Relaxed surfaces of Zr2CS (P63/mmc)

Miller indices refer to the conventional cell with roughly a = 3.4 Å, c = 12.1 Å. A slab's termination, or an adsorbate's site, needn't be the most stable one. Unless it was free, the lattice is the bulk crystal's, which may come from another functional.

A (0001) slab (4 C, 4 S and 8 Zr atoms), relaxed in PBEsol:
16
Lattice="3.3864 0 0 0 5.8654 0 0 0 27.1057" pbc="T T F"
S 1.693 0.896 7.596
Zr 0 1.914 9.249
Zr 1.693 4.956 9.321
C 0 0.02 10.512
C 1.693 2.936 10.497
Zr 1.693 1.003 11.777
Zr 0 3.903 11.752
S 0 1.969 13.552
S 1.693 4.901 13.554
Zr 0 3.936 15.329
Zr 1.693 0.97 15.354
C 0 0.003 16.608
C 1.693 2.952 16.594
Zr 0 2.023 17.785
Zr 1.693 4.847 17.857
S 0 3.828 19.51

A (0001) slab (2 C, 2 S and 4 Zr atoms), relaxed in PBEsol with the first 3 atoms held:
8
Lattice="3.3864 0 0 -1.6932 2.9327 0 0 0 25.3044" pbc="T T F"
C 0 0 10.526
Zr 1.693 0.978 11.752
S 0 1.955 13.553
S 1.693 0.978 7.593
Zr 0 1.955 9.166
Zr 1.693 0.978 15.347
C 0 0 16.603
Zr 0 1.955 17.778

A (10-10) slab (8 C, 8 S and 16 Zr atoms), relaxed in PBEsol:
32
Lattice="3.3864 0 0 0 12.1057 0 0 0 27.7083" pbc="T T F"
S 1.693 3.026 7.482
Zr 0 1.362 8.666
Zr 0 4.691 8.666
C 1.693 0.081 9.464
C 1.693 5.972 9.464
S 0 3.026 10.532
Zr 0 7.162 10.462
Zr 0 10.997 10.462
S 1.693 9.079 11.202
Zr 1.693 1.268 11.5
Zr 1.693 4.785 11.5
C 0 0.005 12.416
C 0 6.048 12.416
Zr 1.693 7.28 13.335
Zr 1.693 10.878 13.335
S 1.693 3.026 13.437
S 0 9.079 14.272
Zr 0 1.228 14.374
Zr 0 4.825 14.374
C 1.693 6.058 15.292
C 1.693 12.1 15.292
Zr 0 7.321 16.208
Zr 0 10.838 16.208
S 0 3.026 16.506
Zr 1.693 1.109 17.246
Zr 1.693 4.944 17.246
S 1.693 9.079 17.176
C 0 6.134 18.244
C 0 12.025 18.244
Zr 1.693 7.415 19.042
Zr 1.693 10.744 19.042
S 0 9.079 20.226

A (10-11) slab (8 C, 8 S and 16 Zr atoms), relaxed in PBEsol with the first 13 atoms held:
32
Lattice="3.3864 0 0 1.6932 12.4558 0 0 0 27.4019" pbc="T T F"
C 3.386 4.502 11.589
S 1.693 1.33 11.826
Zr 1.693 11.805 12.352
Zr 1.693 5.462 12.827
C 3.386 10.384 13.014
Zr 3.386 2.851 13.2
Zr 1.693 8.963 13.676
S 3.386 6.983 14.201
C 1.693 3.811 14.439
S 3.386 0.64 14.677
Zr 3.386 11.115 15.202
Zr 3.386 4.772 15.678
C 1.693 9.694 15.864
Zr 3.386 4.198 7.74
C 1.693 5.189 8.721
S 3.386 1.941 8.791
Zr 1.693 0.037 9.671
Zr 3.386 6.083 10.02
C 1.693 11.083 10.124
Zr 1.693 3.463 10.348
Zr 3.386 9.714 10.86
S 1.693 7.705 11.208
Zr 1.693 2.154 16.145
Zr 3.386 8.247 16.453
S 1.693 6.297 16.997
C 3.386 3.165 17.357
S 3.386 12.302 17.598
Zr 1.693 10.385 17.968
Zr 1.693 4.231 18.427
C 3.386 8.935 18.696
Zr 1.693 7.521 19.181
S 3.386 5.611 19.946

A (10-12) slab (8 C, 8 S and 16 Zr atoms), relaxed in PBEsol:
32
Lattice="3.3864 0 0 0 13.4517 0 0 0 25.7455" pbc="T T F"
Zr 0 3.378 7.703
S 0 0.966 8.307
Zr 1.693 12.371 8.789
C 1.693 4.117 8.86
C 0 10.919 8.959
S 0 7.414 9.278
Zr 1.693 9.363 9.363
Zr 1.693 2.138 10.14
Zr 0 4.861 10.274
S 1.693 13.175 11.151
Zr 0 11.16 11.31
C 0 2.869 11.547
C 1.693 9.61 11.583
S 1.693 6.037 11.927
Zr 0 8.081 11.856
Zr 0 0.939 12.826
Zr 1.693 3.562 12.919
S 0 11.915 13.818
Zr 1.693 9.871 13.89
C 1.693 1.632 14.199
C 0 8.343 14.163
Zr 1.693 6.792 14.435
S 0 4.777 14.595
Zr 1.693 13.091 15.472
Zr 0 2.363 15.606
Zr 0 8.59 16.382
S 1.693 10.538 16.467
C 1.693 7.034 16.786
C 0 0.384 16.886
Zr 0 5.582 16.956
S 1.693 3.535 17.439
Zr 1.693 1.122 18.043
